Relaxed point defects in Cd3TeSSe (P3m1)

Each is one defect in a periodic cell, named by the atoms that it adds and removes. Nearby atoms may have rearranged, and its site needn't be the most stable one. Unless it was free, the lattice is the bulk crystal's, which may come from another functional.

Cd in place of one Se atom (Cd28S9Se8Te9, charge +2), relaxed in r2SCAN+rVV10:
54
Lattice="-13.0495 0 0 -6.5247 -11.3012 0 -6.5247 3.7671 10.6767" pbc="T T T"
Cd -14.984 -3.911 0.029
Cd -6.768 -3.917 0.024
Cd -10.872 -10.927 0.062
Cd -17.395 -7.574 0.055
Cd -13.026 0.011 0.063
Cd -8.719 0.013 0.061
Cd -4.353 -2.499 0.787
Te -17.4 -7.549 2.841
Te -13.041 -7.538 2.783
Te -8.707 -7.537 2.784
Te -15.194 -3.798 2.839
Te -6.565 -3.796 2.835
Te -10.879 -3.745 2.795
Te -13.029 0.025 2.846
Te -8.721 0.028 2.844
Te -4.35 -0.018 2.841
Cd -19.606 -8.762 3.981
Cd -15.193 -8.759 3.981
Cd -10.873 -8.742 3.987
Cd -17.406 -5.055 3.978
Cd -12.966 -5.075 4.012
Cd -8.791 -5.075 4.013
Cd -15.166 -1.263 3.971
Cd -10.874 -1.275 3.989
Cd -6.584 -1.262 3.972
S -19.576 -8.788 6.522
S -15.227 -8.789 6.522
S -10.876 -8.806 6.492
S -17.401 -5.008 6.491
S -13.043 -5.037 6.515
S -8.71 -5.036 6.516
S -15.231 -1.268 6.483
S -10.875 -1.256 6.531
S -6.519 -1.268 6.484
Cd -10.876 1.255 6.74
Cd -19.56 -6.253 7.147
Cd -15.242 -6.253 7.148
Cd -13.079 -2.526 7.141
Cd -8.671 -2.526 7.145
Cd -15.239 1.22 7.144
Cd -6.514 1.22 7.145
Cd -10.877 -6.307 7.205
Cd -17.399 -2.511 7.178
Se -23.923 -6.287 9.839
Se -19.621 -6.258 9.798
Se -15.173 -6.26 9.797
Se -21.778 -2.545 9.791
Se -17.396 -2.488 9.816
Se -13.015 -2.549 9.787
Se -19.562 1.296 9.796
Se -15.235 1.298 9.794
Cd -19.568 -3.742 10.656
Cd -15.223 -3.744 10.656
Cd -17.397 0.017 10.668

Cd in place of one Se atom (Cd28S9Se8Te9, charge -2), loosely relaxed in r2SCAN+rVV10:
54
Lattice="-13.0495 0 0 -6.5247 -11.3012 0 -6.5247 3.7671 10.6767" pbc="T T T"
Cd -10.636 -11.181 0.031
Cd -13.124 -7.568 0.007
Cd -10.849 -3.793 0.032
Cd -17.342 -7.486 0.079
Cd -8.79 -7.483 0.108
Cd -8.581 0.012 0.086
Cd -15.014 -3.767 0.342
Te -6.334 -3.7 2.32
Te -13.191 -7.616 2.844
Te -10.765 -3.793 2.831
Te -13.054 -0.002 2.806
Te -17.426 -7.543 2.892
Te -8.788 -7.394 2.897
Te -8.655 -0.01 2.902
Te -4.309 0.169 2.929
Te -15.096 -3.784 3.136
Cd -19.683 -8.784 3.94
Cd -17.494 -4.964 3.923
Cd -8.365 -4.806 3.899
Cd -6.426 -1.394 3.884
Cd -12.855 -5.147 4.016
Cd -10.88 -1.269 3.968
Cd -10.95 -8.659 4.113
Cd -15.244 -1.184 4.067
Cd -15.336 -8.851 4.198
S -8.677 -4.963 6.433
S -6.531 -1.285 6.433
S -19.766 -8.72 6.45
S -13.046 -5.172 6.514
S -17.435 -5.019 6.464
S -10.922 -1.333 6.469
S -11.035 -8.756 6.614
S -15.214 -1.232 6.599
S -15.487 -8.928 6.711
Cd -13.049 -2.67 7.107
Cd -15.301 -6.373 7.152
Cd -19.606 -6.254 7.189
Cd -10.812 -6.236 7.239
Cd -17.403 -2.522 7.168
Cd -8.724 -2.49 7.176
Cd -6.693 1.212 7.178
Cd -15.364 1.327 7.208
Cd -11.332 1.117 7.585
Cd -12.983 -0.152 9.581
Se -19.476 -6.29 9.846
Se -15.062 -6.14 9.794
Se -13.083 -2.76 9.773
Se -17.471 -2.515 9.83
Se -23.79 -6.242 9.894
Se -21.747 -2.405 9.854
Se -19.525 1.264 9.852
Se -15.247 1.273 9.868
Cd -10.82 1.256 10.432
Cd -26.007 -7.493 10.662

Cd in place of one Se atom (Cd28S9Se8Te9, charge -4), loosely relaxed in r2SCAN+rVV10:
54
Lattice="-13.0495 0 0 -6.5247 -11.3012 0 -6.5247 3.7671 10.6767" pbc="T T T"
Cd -15.204 -11.212 0.024
Cd -6.556 -11.226 0.018
Cd -13.005 -7.584 0.03
Cd -8.739 -7.604 0.032
Cd -17.395 -7.476 0.099
Cd -10.869 -3.824 0.071
Cd -4.328 -2.614 0.119
Cd -4.368 0.01 0.21
Te -15.293 -3.694 2.435
Te -6.459 -3.685 2.449
Te -13.095 -7.477 2.844
Te -8.639 -7.486 2.847
Te -13.08 0.02 2.85
Te -17.403 -7.482 2.913
Te -10.87 -3.867 2.865
Te -8.675 0.038 2.854
Te -4.35 0.262 3.097
Cd -13.268 -4.896 3.898
Cd -8.474 -4.906 3.901
Cd -17.397 -4.843 3.88
Cd -15.287 -1.355 3.94
Cd -10.873 -1.293 3.898
Cd -6.469 -1.34 3.942
Cd -19.553 -8.799 4.115
Cd -15.237 -8.774 4.111
Cd -10.869 -8.496 4.137
S -13.099 -5.096 6.414
S -8.649 -5.104 6.417
S -17.398 -5.001 6.413
S -10.875 -1.535 6.392
S -15.206 -1.262 6.489
S -6.544 -1.258 6.492
S -19.476 -8.874 6.606
S -15.302 -8.861 6.598
S -10.865 -8.696 6.616
Cd -19.527 -6.366 7.12
Cd -15.268 -6.357 7.126
Cd -17.4 -2.509 7.126
Cd -6.535 1.314 7.145
Cd -10.878 -6.176 7.204
Cd -13.075 -2.634 7.166
Cd -8.675 -2.642 7.156
Cd -15.197 1.306 7.156
Cd -10.902 0.658 7.911
Cd -8.664 0.058 9.534
Cd -13.08 0.05 9.612
Se -19.533 -6.273 9.806
Se -15.281 -6.29 9.809
Se -21.695 -2.656 9.819
Se -13.105 -2.665 9.826
Se -17.392 -2.523 9.804
Se -19.399 1.357 9.82
Se -15.391 1.367 9.827
Se -23.932 -6.201 9.873

Cd in place of one Se atom (Cd28S9Se8Te9, charge -1, atomic moments summing to 0.5 μB), loosely relaxed in r2SCAN+rVV10:
54
Lattice="-13.0495 0 0 -6.5247 -11.3012 0 -6.5247 3.7671 10.6767" pbc="T T T"
Cd -13.106 -7.562 0.013
Cd -10.824 -3.789 0.033
Cd -17.332 -7.487 0.081
Cd -8.756 -7.471 0.07
Cd -8.586 0.027 0.09
Cd -10.652 -11.102 0.235
Cd -14.956 -3.755 0.328
Te -6.387 -3.705 2.33
Te -13.21 -7.615 2.843
Te -10.8 -3.814 2.831
Te -13.042 0.018 2.795
Te -17.424 -7.511 2.886
Te -8.779 -7.42 2.861
Te -8.666 -0.004 2.895
Te -4.325 0.133 3.048
Te -15.124 -3.78 3.111
Cd -19.663 -8.765 3.935
Cd -17.527 -4.937 3.924
Cd -8.415 -4.845 3.884
Cd -6.484 -1.423 3.901
Cd -10.882 -1.286 3.938
Cd -12.902 -5.147 4.023
Cd -10.954 -8.623 4.089
Cd -15.184 -1.195 4.072
Cd -15.363 -8.85 4.183
S -19.741 -8.736 6.445
S -8.667 -4.993 6.432
S -10.914 -1.397 6.442
S -6.537 -1.298 6.447
S -13.072 -5.187 6.527
S -17.437 -5.02 6.465
S -11.035 -8.751 6.593
S -15.203 -1.236 6.604
S -8.967 2.356 6.702
Cd -13.056 -2.686 7.124
Cd -15.324 -6.391 7.17
Cd -19.593 -6.274 7.207
Cd -10.821 -6.243 7.231
Cd -17.394 -2.52 7.172
Cd -8.71 -2.522 7.192
Cd -6.69 1.201 7.171
Cd -15.367 1.333 7.184
Cd -11.322 1.024 7.505
Cd -12.979 -0.081 9.558
Se -15.1 -6.165 9.814
Se -13.054 -2.694 9.783
Se -17.457 -2.512 9.828
Se -19.492 1.283 9.832
Se -15.246 1.3 9.844
Se -19.457 -6.298 9.867
Se -23.793 -6.229 9.88
Se -21.737 -2.399 9.86
Cd -10.756 1.327 10.383
Cd -26.006 -7.483 10.661

Cd in place of one Se atom (Cd28S9Se8Te9, charge -3, atomic moments summing to 0.5 μB), relaxed in r2SCAN+rVV10:
54
Lattice="-13.0495 0 0 -6.5247 -11.3012 0 -6.5247 3.7671 10.6767" pbc="T T T"
Cd -15.207 -11.226 0.026
Cd -6.553 -11.23 0.024
Cd -13.023 -7.579 0.027
Cd -8.729 -7.591 0.034
Cd -17.398 -7.485 0.091
Cd -10.873 -3.829 0.075
Cd -4.323 -2.585 0.152
Cd -4.354 0.053 0.265
Te -15.281 -3.696 2.451
Te -6.475 -3.69 2.466
Te -13.101 -7.484 2.832
Te -8.632 -7.491 2.84
Te -13.075 0.018 2.845
Te -8.679 0.034 2.845
Te -17.399 -7.476 2.9
Te -10.871 -3.867 2.864
Te -4.352 0.235 3.123
Cd -13.254 -4.912 3.895
Cd -8.491 -4.92 3.905
Cd -17.398 -4.843 3.88
Cd -15.267 -1.359 3.938
Cd -10.872 -1.296 3.891
Cd -6.491 -1.347 3.943
Cd -19.54 -8.799 4.097
Cd -15.244 -8.778 4.092
Cd -10.869 -8.498 4.103
S -13.103 -5.104 6.418
S -8.642 -5.108 6.427
S -17.399 -5.002 6.42
S -10.878 -1.552 6.386
S -15.208 -1.263 6.489
S -6.543 -1.258 6.494
S -19.485 -8.869 6.59
S -15.295 -8.856 6.581
S -10.864 -8.694 6.584
Cd -19.523 -6.369 7.139
Cd -15.269 -6.363 7.135
Cd -17.401 -2.507 7.14
Cd -6.53 1.323 7.142
Cd -10.876 -6.186 7.202
Cd -13.076 -2.64 7.168
Cd -8.676 -2.641 7.165
Cd -15.204 1.309 7.153
Cd -10.908 0.643 7.904
Cd -8.662 0.093 9.517
Cd -13.078 0.076 9.621
Se -19.526 -6.284 9.821
Se -15.28 -6.288 9.817
Se -21.704 -2.629 9.821
Se -13.1 -2.646 9.821
Se -17.397 -2.53 9.809
Se -19.392 1.361 9.812
Se -15.399 1.361 9.815
Se -23.929 -6.207 9.862

Cd in place of one Te atom (Cd28S9Se9Te8, charge +4), relaxed in r2SCAN+rVV10:
54
Lattice="-13.0495 0 0 -6.5247 -11.3012 0 -6.5247 3.7671 10.6767" pbc="T T T"
Cd -6.53 -3.767 0.02
Cd -8.684 -0.016 0.009
Cd -13.061 -7.567 0.056
Cd -13.016 -2.532 1.818
Te -13.075 -7.623 2.843
Te -17.355 -7.523 2.776
Te -8.751 -7.499 2.783
Te -10.83 -3.906 2.781
Te -15.256 -3.815 2.793
Te -6.496 -3.56 2.809
Te -8.825 0.102 2.808
Te -4.24 0.137 2.8
Cd -6.521 -1.018 3.941
Cd -15.25 -8.747 4.112
Cd -10.874 -8.708 4.103
Cd -19.581 -8.358 4.09
Cd -13.068 -5.197 4.065
Cd -17.65 -5.099 4.052
Cd -8.4 -5.076 4.06
Cd -10.435 -1.555 4.181
Cd -15.675 -1.475 4.207
S -19.573 -8.794 6.503
S -17.433 -4.988 6.516
S -13.051 -5.035 6.539
S -8.655 -4.98 6.52
S -6.522 -1.198 6.477
S -15.223 -8.752 6.603
S -10.876 -8.743 6.595
S -15.223 -1.26 6.589
S -10.882 -1.276 6.563
Cd -6.521 1.281 7.011
Cd -10.87 1.253 7.14
Cd -15.273 -6.215 7.181
Cd -10.82 -6.206 7.172
Cd -13.051 -2.554 7.186
Cd -17.451 -2.496 7.223
Cd -8.649 -2.486 7.226
Cd -15.23 1.273 7.155
Cd -19.57 -6.287 7.282
Se -23.842 -6.191 9.829
Se -15.305 -6.205 9.836
Se -17.439 -2.552 9.846
Se -21.721 -2.531 9.85
Se -13.059 -2.458 9.813
Se -15.167 1.3 9.791
Se -10.94 1.288 9.777
Se -19.574 -6.284 9.89
Se -19.571 1.296 9.874
Cd -13.044 -7.361 10.007
Cd -17.224 -0.066 10.497
Cd -8.871 -0.045 10.518
Cd -15.196 -3.693 10.642
Cd -10.913 -3.679 10.637
Cd -10.894 3.735 10.674

Cd in place of one Te atom (Cd28S9Se9Te8, charge -2), loosely relaxed in r2SCAN+rVV10:
54
Lattice="-13.0495 0 0 -6.5247 -11.3012 0 -6.5247 3.7671 10.6767" pbc="T T T"
Cd -10.828 -11.252 0.131
Cd -8.695 -7.567 0.083
Cd -13.035 -7.519 0.055
Cd -8.767 0.031 0.119
Cd -10.901 -3.739 0.166
Cd -13.285 0.338 2.343
Te -17.376 -7.506 2.778
Te -15.212 -3.857 2.779
Te -6.589 -3.757 2.751
Te -8.382 -7.705 2.89
Te -12.89 -7.639 2.859
Te -4.022 -0.226 2.932
Te -9.021 -0.118 2.921
Te -10.9 -3.466 2.957
Cd -15.192 -8.839 3.842
Cd -8.8 -5.1 3.825
Cd -6.558 -1.168 3.779
Cd -10.65 -8.929 3.887
Cd -12.957 -5.06 3.864
Cd -17.46 -4.999 3.919
Cd -14.57 -1.476 4.147
Cd -19.147 -9.201 4.3
Cd -11.734 -0.845 4.314
S -6.539 -1.255 6.34
S -15.225 -8.766 6.402
S -10.856 -8.783 6.421
S -17.487 -4.956 6.445
S -13.059 -5.016 6.412
S -8.684 -5.014 6.386
S -15.31 -1.233 6.593
S -10.839 -1.213 6.673
S -19.57 -8.726 6.768
Cd -15.283 -6.23 6.996
Cd -6.518 1.237 7.029
Cd -10.86 -6.261 7.076
Cd -13.077 -2.501 7.132
Cd -8.659 -2.518 7.109
Cd -17.47 -2.463 7.231
Cd -19.608 -6.205 7.273
Cd -15.257 1.27 7.252
Cd -10.815 1.303 7.293
Se -15.347 -6.204 9.621
Se -23.931 -6.291 9.706
Se -19.552 1.166 9.66
Se -21.725 -2.552 9.78
Se -13.059 -2.543 9.799
Se -19.594 -6.285 9.946
Se -17.386 -2.477 9.91
Se -15.251 1.28 9.897
Se -10.837 1.291 9.928
Cd -13.169 -7.591 10.445
Cd -23.919 -3.808 10.645
Cd -13.045 -0.024 10.624
Cd -21.699 -0.038 10.657

Cd in place of one Te atom (Cd28S9Se9Te8, charge -1, atomic moments summing to 0.5 μB), loosely relaxed in r2SCAN+rVV10:
54
Lattice="-13.0495 0 0 -6.5247 -11.3012 0 -6.5247 3.7671 10.6767" pbc="T T T"
Cd -17.387 -7.593 0.003
Cd -13.048 -7.534 0.029
Cd -15.176 -3.79 0.013
Cd -8.71 -7.581 0.055
Cd -10.899 -3.748 0.126
Cd -8.754 0.012 0.122
Cd -4.313 0.033 0.096
Cd -13.344 0.372 2.302
Te -12.916 -7.631 2.836
Te -17.348 -7.522 2.823
Te -15.187 -3.785 2.824
Te -6.568 -3.738 2.756
Te -8.468 -7.642 2.878
Te -10.913 -3.51 2.922
Te -4.053 -0.185 2.919
Te -9.02 -0.116 2.934
Cd -6.558 -1.176 3.834
Cd -15.159 -8.856 3.89
Cd -10.699 -8.908 3.915
Cd -12.971 -5.076 3.888
Cd -17.442 -4.977 3.916
Cd -8.771 -5.041 3.863
Cd -14.643 -1.35 4.148
Cd -19.286 -9.041 4.218
Cd -11.671 -0.929 4.17
S -15.211 -8.784 6.432
S -10.848 -8.802 6.445
S -17.477 -4.976 6.439
S -13.044 -5.025 6.432
S -8.672 -5.011 6.408
S -6.53 -1.273 6.383
S -15.248 -1.272 6.613
S -10.87 -1.24 6.584
S -19.554 -8.765 6.7
Cd -15.275 -6.241 7.006
Cd -10.843 -6.271 7.081
Cd -8.685 -2.514 7.133
Cd -6.51 1.224 7.065
Cd -17.444 -2.495 7.223
Cd -13.04 -2.538 7.221
Cd -15.241 1.246 7.244
Cd -19.596 -6.236 7.252
Cd -10.808 1.259 7.265
Se -15.342 -6.219 9.624
Se -23.897 -6.288 9.708
Se -19.557 1.184 9.694
Se -21.743 -2.533 9.806
Se -19.596 -6.3 9.92
Se -17.396 -2.487 9.892
Se -13.048 -2.548 9.863
Se -15.245 1.27 9.885
Se -10.835 1.277 9.899
Cd -13.125 -7.556 10.407
Cd -13.04 -0.011 10.63

One interstitial Cd atom (Cd73S24Se24Te24, charge +2), relaxed in r2SCAN+rVV10:
145
Lattice="6.5247 11.3012 -10.6767 6.5247 11.3012 10.6767 13.0495 -7.5341 -10.6767" pbc="T T T"
Te 19.455 3.696 -18.526
Cd 15.217 6.302 -17.354
Cd 19.514 6.316 -17.352
Cd 17.165 2.379 -17.266
S 15.225 -1.25 -14.863
S 19.579 6.278 -14.851
S 17.396 2.513 -14.796
S 15.222 6.283 -14.839
S 21.748 10.051 -14.797
Cd 13.047 5.018 -14.176
Cd 17.388 5.042 -14.152
Cd 10.887 8.777 -14.208
Cd 15.223 8.793 -14.171
Cd 19.554 8.794 -14.155
Cd 15.196 1.249 -14.149
Se 13.007 -2.48 -11.554
Se 10.877 8.74 -11.551
Se 10.862 1.262 -11.53
Se 15.219 1.268 -11.51
Se 13.052 5.013 -11.529
Se 17.404 5.027 -11.511
Se 15.239 8.784 -11.522
Se 19.574 8.787 -11.513
Se 17.413 12.561 -11.528
Se 21.74 12.559 -11.509
Cd 15.227 -3.602 -10.78
Cd 11.016 11.223 -10.78
Cd 13.038 0.034 -10.678
Cd 17.401 0.037 -10.682
Cd 10.878 3.769 -10.67
Cd 15.229 3.783 -10.657
Cd 8.702 7.5 -10.68
Cd 13.079 7.518 -10.69
Cd 21.742 7.534 -10.651
Cd 15.257 11.288 -10.689
Cd 19.568 11.293 -10.656
Cd 23.898 11.286 -10.683
Cd 19.574 3.779 -10.649
Cd 17.41 7.531 -10.644
Cd 8.693 12.561 -8.799
Te 10.858 -3.754 -7.87
Te 15.227 -3.626 -7.851
Te 8.692 -0.002 -7.853
Te 13.015 -0.001 -7.865
Te 10.872 3.766 -7.865
Te 15.221 3.754 -7.853
Te 8.705 7.508 -7.876
Te 13.028 7.513 -7.875
Te 10.987 11.234 -7.852
Te 15.234 11.332 -7.875
Te 19.591 11.309 -7.853
Te 13.072 15.077 -7.876
Te 17.399 15.075 -7.864
Te 21.734 15.102 -7.863
Te 6.529 3.758 -7.845
Te 17.39 7.543 -7.841
Cd 10.85 -1.252 -6.679
Cd 8.709 2.507 -6.706
Cd 13.038 2.519 -6.704
Cd 17.404 2.517 -6.713
Cd 6.543 6.257 -6.687
Cd 10.87 6.257 -6.685
Cd 15.217 6.269 -6.719
Cd 19.564 6.283 -6.7
Cd 8.699 9.966 -6.677
Cd 21.758 10.038 -6.716
Cd 17.409 10.063 -6.716
Cd 15.241 13.832 -6.686
Cd 19.563 13.819 -6.706
Cd 10.941 13.853 -6.678
Cd 15.223 -0.985 -6.591
Cd 13.277 9.917 -6.594
S 6.525 -1.255 -4.174
S 10.871 -1.253 -4.164
S 4.347 2.513 -4.155
S 8.707 2.514 -4.181
S 13.051 2.514 -4.181
S 17.395 2.511 -4.185
S 6.533 6.28 -4.171
S 10.875 6.278 -4.171
S 15.217 6.286 -4.192
S 19.574 6.28 -4.16
S 8.698 10.055 -4.177
S 17.39 10.052 -4.19
S 10.866 13.813 -4.177
S 15.224 13.816 -4.172
S 19.573 13.813 -4.182
S 13.053 17.576 -4.174
S 17.4 17.574 -4.18
S 13.046 10.05 -4.125
Cd 6.544 1.254 -3.534
Cd 10.879 1.263 -3.498
Cd 15.218 1.286 -3.472
Cd 4.35 5.039 -3.529
Cd 8.706 5.017 -3.498
Cd 13.053 5.023 -3.501
Cd 17.38 5.022 -3.535
Cd 6.532 8.779 -3.48
Cd 10.864 8.775 -3.479
Cd 15.243 8.781 -3.471
Cd 19.567 8.81 -3.535
Cd 8.698 12.56 -3.471
Cd 13.057 12.577 -3.48
Cd 17.401 12.559 -3.5
Cd 10.889 16.328 -3.481
Cd 15.232 16.325 -3.498
Se 6.572 1.281 -0.877
Se 8.716 5.038 -0.852
Se 13.04 5.032 -0.854
Se 17.353 5.049 -0.877
Se 4.395 5.055 -0.873
Se 15.22 16.306 -0.852
Se 13.048 20.041 -0.875
Se 2.175 1.258 -0.826
Se 6.535 8.805 -0.838
Se 10.868 8.8 -0.838
Se 15.207 8.802 -0.834
Se 8.697 12.561 -0.834
Se 13.038 12.561 -0.84
Se 10.87 16.312 -0.839
Cd 19.435 3.688 -0.102
Cd 6.558 3.786 -0.004
Cd 10.878 3.766 0.007
Cd 15.193 3.764 -0.001
Cd 8.703 7.542 0.025
Cd 13.034 7.537 0.019
Cd 17.374 7.553 0.001
Cd 10.87 11.307 0.028
Cd 15.214 11.316 0.018
Cd 13.046 15.065 0.025
Te 4.381 7.529 2.81
Te 8.708 7.54 2.832
Te 13.05 7.537 2.825
Te 6.532 11.306 2.835
Te 10.875 11.307 2.836
Te 8.697 15.057 2.833
Te 10.903 18.812 2.807
Cd 6.551 6.277 3.987
Cd 10.881 6.277 3.973
Cd 8.706 10.05 3.981
Cd 13.048 10.044 3.976
Cd 10.877 13.815 3.982
S 8.7 10.05 6.52
Cd 6.514 8.785 7.146
Cd 8.698 12.56 7.056

Te in place of one Cd atom (Cd71S24Se24Te25, charge +2), relaxed in r2SCAN+rVV10:
144
Lattice="6.5247 11.3012 -10.6767 6.5247 11.3012 10.6767 13.0495 -7.5341 -10.6767" pbc="T T T"
Te 19.577 6.3 -17.593
Cd 17.344 2.515 -17.327
Cd 15.227 6.219 -17.333
S 15.244 -1.237 -14.878
S 17.412 2.524 -14.835
S 15.254 6.278 -14.841
S 21.739 10.026 -14.845
S 19.583 6.262 -14.626
Cd 15.215 1.265 -14.187
Cd 13.052 5.03 -14.176
Cd 10.875 8.789 -14.189
Cd 15.22 8.793 -14.165
Cd 17.398 5.016 -14.077
Cd 19.578 8.784 -14.086
Se 13.048 -2.459 -11.612
Se 10.869 1.281 -11.561
Se 15.226 1.27 -11.539
Se 13.051 5.031 -11.535
Se 17.389 5.01 -11.451
Se 10.886 8.788 -11.541
Se 15.24 8.786 -11.526
Se 19.585 8.805 -11.459
Se 17.4 12.554 -11.536
Se 21.746 12.55 -11.544
Cd 15.221 -3.757 -10.967
Cd 13.04 0.049 -10.715
Cd 17.395 0.025 -10.687
Cd 10.87 3.79 -10.686
Cd 8.717 7.543 -10.693
Cd 13.066 7.537 -10.676
Cd 10.914 11.286 -10.708
Cd 15.234 11.293 -10.675
Cd 23.91 11.301 -10.686
Cd 15.198 3.768 -10.639
Cd 17.409 7.533 -10.641
Cd 19.569 11.323 -10.645
Te 10.813 -3.733 -8.065
Te 6.522 11.24 -8.021
Te 8.734 -0.079 -7.885
Te 13.042 -0.006 -7.898
Te 6.554 3.734 -7.876
Te 10.848 3.797 -7.879
Te 13.017 7.549 -7.873
Te 8.639 7.609 -7.883
Te 10.844 11.333 -7.894
Te 15.201 11.331 -7.872
Te 12.969 15.086 -7.876
Te 17.375 15.086 -7.877
Te 21.765 15.069 -7.901
Te 15.212 3.749 -7.84
Te 17.382 7.546 -7.839
Te 21.755 7.563 -7.836
Te 19.585 11.321 -7.845
Cd 10.918 -1.235 -6.66
Cd 15.188 -1.197 -6.662
Cd 8.728 2.453 -6.733
Cd 13.011 2.526 -6.722
Cd 17.382 2.456 -6.732
Cd 6.542 6.23 -6.712
Cd 10.824 6.322 -6.733
Cd 15.194 6.282 -6.729
Cd 19.569 6.281 -6.726
Cd 13.036 10.06 -6.733
Cd 17.382 10.073 -6.73
Cd 21.789 10.096 -6.731
Cd 15.181 13.845 -6.731
Cd 19.552 13.839 -6.722
Cd 8.756 10.067 -6.642
Cd 10.88 13.78 -6.647
S 6.531 -1.257 -4.174
S 10.89 -1.283 -4.167
S 4.359 2.52 -4.191
S 8.706 2.495 -4.206
S 13.038 2.501 -4.197
S 17.392 2.486 -4.202
S 6.541 6.278 -4.194
S 10.862 6.286 -4.205
S 15.207 6.287 -4.2
S 19.57 6.283 -4.191
S 8.693 10.059 -4.151
S 13.025 10.065 -4.208
S 17.384 10.063 -4.201
S 10.855 13.82 -4.155
S 15.213 13.829 -4.203
S 19.579 13.829 -4.196
S 13.056 17.574 -4.19
S 17.418 17.588 -4.206
Cd 17.381 5.01 -3.602
Cd 15.201 8.807 -3.562
Cd 19.574 8.817 -3.605
Cd 10.872 1.248 -3.5
Cd 6.529 1.26 -3.516
Cd 15.211 1.255 -3.516
Cd 4.366 5.033 -3.534
Cd 8.709 5.003 -3.515
Cd 13.035 5.021 -3.543
Cd 6.528 8.773 -3.491
Cd 10.882 8.783 -3.497
Cd 13.057 12.565 -3.502
Cd 17.392 12.577 -3.54
Cd 10.888 16.338 -3.494
Cd 15.245 16.334 -3.516
Cd 8.715 12.548 -3.397
Se 2.21 1.241 -0.913
Se 6.538 1.257 -0.866
Se 4.378 5.046 -0.879
Se 8.694 5.023 -0.867
Se 13.035 5.018 -0.886
Se 17.364 5.005 -0.932
Se 10.879 8.786 -0.852
Se 15.191 8.815 -0.902
Se 13.055 12.567 -0.857
Se 15.221 16.342 -0.868
Se 13.047 20.072 -0.876
Se 6.527 8.796 -0.847
Se 8.73 12.544 -0.77
Se 10.873 16.328 -0.849
Cd 19.573 3.778 -0.262
Cd 17.396 7.542 -0.31
Cd 6.536 3.757 -0.011
Cd 10.864 3.762 -0.009
Cd 15.189 3.753 -0.043
Cd 8.699 7.53 -0.005
Cd 13.045 7.514 -0.025
Cd 6.535 11.301 0.034
Cd 10.915 11.283 0.031
Cd 15.236 11.325 -0.026
Cd 8.711 15.067 0.035
Cd 13.054 15.082 -0.007
Te 2.231 3.822 2.628
Te 4.345 7.456 2.802
Te 8.745 7.531 2.802
Te 13.146 7.55 2.791
Te 6.512 11.281 2.839
Te 10.886 11.302 2.833
Te 10.94 18.885 2.802
Cd 10.948 6.298 3.943
Cd 6.581 6.294 3.969
Cd 8.702 10.04 3.96
Cd 13.045 10.053 3.986
Cd 10.88 13.826 3.958
S 8.699 10.037 6.487
Cd 6.524 8.781 7.146
Cd 8.706 12.555 7.098
